Relaxed surfaces of CrMoO4 (C2/m)

Miller indices refer to the conventional cell with roughly a = 12.2 Å, b = 3.8 Å, c = 6.5 Å, beta = 107.5°. A slab's termination, or an adsorbate's site, needn't be the most stable one. Unless it was free, the lattice is the bulk crystal's, which may come from another functional.

A (010) slab with O2H added as an adsorbate (Cr16HMo16O66, net moment 1 μB), relaxed in r2SCAN+U with the first 24 atoms held:
99
Lattice="12.1516 0 0 -3.7847 12.3411 0 0 0 20.4702" pbc="T T F"
O 10.336 0.105 5.594
O -0.081 6.069 5.599
O 8.448 6.275 5.6
O -1.969 12.239 5.592
O 0.003 2.356 5.675
O 10.256 3.816 5.667
O -1.89 8.53 5.663
O 8.363 9.99 5.68
Cr 1.924 1.916 5.781
Cr 8.336 4.259 5.781
Cr 0.03 8.086 5.781
Cr 6.442 10.429 5.783
Mo 10.26 1.797 6.064
O 8.347 2.228 6.052
O 1.911 3.947 6.054
Mo -0.003 4.376 6.066
Mo 8.369 7.969 6.064
O 6.456 8.397 6.05
O 0.02 10.116 6.055
Mo -1.893 10.548 6.064
O 3.935 1.835 6.158
O 6.326 4.339 6.159
O 2.04 8.004 6.159
O 4.431 10.509 6.158
Mo 4.286 1.665 7.86
Mo 5.968 4.507 7.855
Mo 2.394 7.826 7.864
Cr 6.081 8.201 7.935
Mo 4.068 10.695 7.882
O 7.784 0.096 7.977
O 9.976 1.853 7.954
Cr 8.006 2.031 7.955
O 6.027 2.235 8.022
O 4.229 3.951 8.027
O 7.944 4.03 8.05
Cr 2.251 4.147 7.962
O 0.286 4.324 7.956
O 2.459 6.086 7.988
O 5.905 6.245 8.017
O 8.063 8.021 7.97
O 0.414 8.326 8.043
O 4.134 8.39 8.009
O 2.333 10.117 8.036
O 6.069 10.182 8.024
Cr 0.359 10.313 7.959
O -1.613 10.499 7.952
O 0.555 12.273 8.03
O 2.336 2.151 8.07
O 1.735 0.081 9.934
O -0.03 2.247 9.923
O 8.414 2.174 9.874
O 1.875 4.028 9.886
O 10.316 3.957 9.935
O 6.371 4.323 9.945
O 8.546 6.102 9.88
O -0.159 6.237 9.911
O 1.972 7.933 9.922
O 6.487 8.329 9.894
O -1.912 8.359 9.94
O 8.435 10.09 9.899
O -0.053 10.186 9.873
Cr 6.435 10.369 9.933
O 4.517 10.586 9.916
O 6.678 12.295 9.904
O 3.907 1.844 10.006
Cr 1.945 2.037 9.99
Cr 8.331 4.154 9.968
Mo 8.516 7.836 10.03
Cr 0.061 8.183 9.977
Mo 10.377 1.69 10.071
Mo -0.083 4.508 10.095
Mo -1.98 10.688 10.087
O 4.221 8.358 11.508
O 8.072 7.987 11.729
Cr 6.051 8.113 11.744
O 10.006 1.856 11.773
O 0.278 4.356 11.798
Mo 6.007 4.385 11.806
Mo 2.362 7.944 11.82
O 2.325 10.041 11.847
O -1.621 10.498 11.787
Mo 4.18 1.762 11.892
O 2.281 2.251 11.904
O 7.92 3.99 11.9
O 0.424 8.399 11.884
O 6.114 10.043 11.854
Mo 4.181 10.579 11.931
O 6.066 2.323 12.012
Cr 7.985 1.939 12.08
O 5.911 6.136 12.083
Cr 0.414 10.4 12.115
Cr 2.285 4.262 12.21
O 4.111 12.297 12.261
O 4.256 0.091 12.397
O 2.404 6.268 12.374
O 4.222 3.776 12.453
O 4.147 9.686 13.741
O 3.01 8.758 13.905
H 3.439 8.078 14.446

A (010) slab with O2H added as an adsorbate (Cr16HMo16O66, net moment 1 μB), relaxed in r2SCAN+U with the first 24 atoms held:
99
Lattice="12.1516 0 0 -3.7847 12.3411 0 0 0 20.4702" pbc="T T F"
O 10.336 0.105 5.594
O -0.081 6.069 5.599
O 8.448 6.275 5.6
O -1.969 12.239 5.592
O 0.003 2.356 5.675
O 10.256 3.816 5.667
O -1.89 8.53 5.663
O 8.363 9.99 5.68
Cr 1.924 1.916 5.781
Cr 8.336 4.259 5.781
Cr 0.03 8.086 5.781
Cr 6.442 10.429 5.783
Mo 10.26 1.797 6.064
O 8.347 2.228 6.052
O 1.911 3.947 6.054
Mo -0.003 4.376 6.066
Mo 8.369 7.969 6.064
O 6.456 8.397 6.05
O 0.02 10.116 6.055
Mo -1.893 10.548 6.064
O 3.935 1.835 6.158
O 6.326 4.339 6.159
O 2.04 8.004 6.159
O 4.431 10.509 6.158
Mo 4.289 1.662 7.856
Cr 7.971 2.032 7.931
Mo 5.96 4.525 7.875
Mo 2.397 7.825 7.864
Cr 6.081 8.207 7.928
O -1.611 10.499 7.95
Mo 4.065 10.697 7.878
O 7.772 0.1 7.963
O 9.956 1.86 7.977
O 6.028 2.222 7.992
O 4.227 3.946 8.028
O 7.972 4.019 8.015
Cr 2.256 4.147 7.956
O 0.287 4.325 7.957
O 2.467 6.087 7.984
O 5.882 6.267 7.978
O 8.067 8.026 7.964
O 0.419 8.325 8.046
O 4.133 8.403 8.007
O 2.331 10.123 8.031
O 6.082 10.192 7.999
Cr 0.359 10.312 7.957
O 0.554 12.268 8.017
O 2.327 2.152 8.058
O 1.75 0.084 9.931
O -0.002 2.212 9.931
O 8.364 2.163 9.894
O 10.337 3.929 9.91
O 1.876 4.031 9.876
Cr 8.335 4.188 9.923
O 6.405 4.346 9.873
O 8.574 6.11 9.856
O -0.166 6.245 9.925
O 1.976 7.933 9.922
O 6.493 8.346 9.87
O -1.904 8.376 9.932
O 8.444 10.098 9.891
O -0.042 10.194 9.872
Cr 6.452 10.369 9.913
O 4.534 10.587 9.876
O 6.709 12.294 9.866
Mo 10.423 1.686 10.015
O 3.909 1.838 9.97
Cr 1.965 2.036 9.98
Mo 8.524 7.848 10.015
Cr 0.068 8.192 9.984
Mo -0.067 4.519 10.094
Mo -1.969 10.69 10.09
O 4.212 8.422 11.473
O 9.966 1.842 11.712
O 8.076 7.993 11.708
Cr 6.046 8.087 11.718
Cr 7.951 1.956 11.751
O 6.111 2.221 11.799
O 0.304 4.353 11.792
Mo 6.028 4.44 11.846
Mo 2.375 7.952 11.819
O 6.114 10.082 11.826
O -1.616 10.505 11.789
Mo 4.212 1.761 11.856
O 2.301 2.257 11.884
O 7.962 3.915 11.86
O 0.44 8.41 11.889
O 2.331 10.061 11.85
Mo 4.196 10.59 11.889
O 7.878 0.008 12.08
Cr 0.425 10.42 12.123
Cr 2.331 4.249 12.218
O 5.921 6.248 12.173
O 4.257 0.114 12.432
O 2.443 6.273 12.361
O 4.27 3.719 12.493
O 4.185 9.754 13.701
O 3.073 8.796 13.906
H 3.534 8.143 14.454

A (010) slab with O2H added as an adsorbate (Cr16HMo16O66, net moment 1 μB), relaxed in r2SCAN+U with the first 24 atoms held:
99
Lattice="12.1516 0 0 -3.7847 12.3411 0 0 0 20.4702" pbc="T T F"
O 10.336 0.105 5.594
O -0.081 6.069 5.599
O 8.448 6.275 5.6
O -1.969 12.239 5.592
O 0.003 2.356 5.675
O 10.256 3.816 5.667
O -1.89 8.53 5.663
O 8.363 9.99 5.68
Cr 1.924 1.916 5.781
Cr 8.336 4.259 5.781
Cr 0.03 8.086 5.781
Cr 6.442 10.429 5.783
Mo 10.26 1.797 6.064
O 8.347 2.228 6.052
O 1.911 3.947 6.054
Mo -0.003 4.376 6.066
Mo 8.369 7.969 6.064
O 6.456 8.397 6.05
O 0.02 10.116 6.055
Mo -1.893 10.548 6.064
O 3.935 1.835 6.158
O 6.326 4.339 6.159
O 2.04 8.004 6.159
O 4.431 10.509 6.158
Mo 4.297 1.647 7.884
Cr 2.272 4.15 7.949
Mo 5.963 4.515 7.855
Mo 2.394 7.839 7.858
Mo 4.079 10.676 7.86
O 7.809 0.068 8.03
O 9.975 1.842 7.954
Cr 8.005 2.029 7.957
O 2.302 2.167 8.013
O 6.032 2.229 8.027
O 4.226 3.962 8.006
O 7.949 4.017 8.035
O 0.295 4.327 7.973
O 2.452 6.103 8.026
O 5.911 6.254 7.996
O 8.079 8.022 7.954
Cr 6.116 8.197 7.96
O 4.135 8.393 8.027
O 2.337 10.109 8.02
Cr 0.359 10.31 7.958
O -1.612 10.481 7.955
O 0.576 12.247 7.98
O 0.42 8.313 8.055
O 6.028 10.192 8.076
O 1.689 0.048 9.87
O 3.87 1.771 9.923
Cr 1.934 1.974 9.905
O -0.074 2.237 9.896
O 8.401 2.159 9.873
O 1.873 4.025 9.913
O 10.29 3.979 9.934
O 6.384 4.37 9.916
O 8.518 6.106 9.903
O -0.167 6.237 9.918
O 6.49 8.314 9.883
O -1.955 8.389 9.945
O 8.39 10.097 9.932
O -0.048 10.172 9.877
O 6.618 12.263 9.947
Cr 8.32 4.16 9.957
O 1.992 8.034 9.952
Cr 0.034 8.192 9.978
Cr 6.413 10.303 9.999
O 4.453 10.501 10.012
Mo 10.338 1.657 10.09
Mo -0.133 4.502 10.059
Mo 8.442 7.836 10.098
Mo -2.015 10.655 10.066
O 4.135 3.934 11.541
O 9.977 1.853 11.789
O 2.176 2.23 11.81
Cr 2.302 4.192 11.848
O 0.278 4.324 11.768
Mo 6.023 4.395 11.791
Mo 2.346 7.943 11.817
O 8.071 7.97 11.8
O -1.641 10.517 11.769
O 7.954 3.955 11.858
O 0.437 8.373 11.905
O 6.07 10.079 11.912
Mo 4.172 10.584 11.897
Mo 4.091 1.81 11.999
O 2.292 10.028 12.041
O 2.425 6.192 12.058
Cr 0.383 10.436 12.074
Cr 7.943 1.965 12.182
Cr 6.064 8.063 12.224
O 4.228 0.084 12.293
O 6.001 2.449 12.303
O 5.94 6.026 12.44
O 4.129 8.555 12.435
O 4.098 12.26 12.394
O 3.834 2.694 13.819
O 2.708 3.629 13.847
H 1.979 3.041 14.102
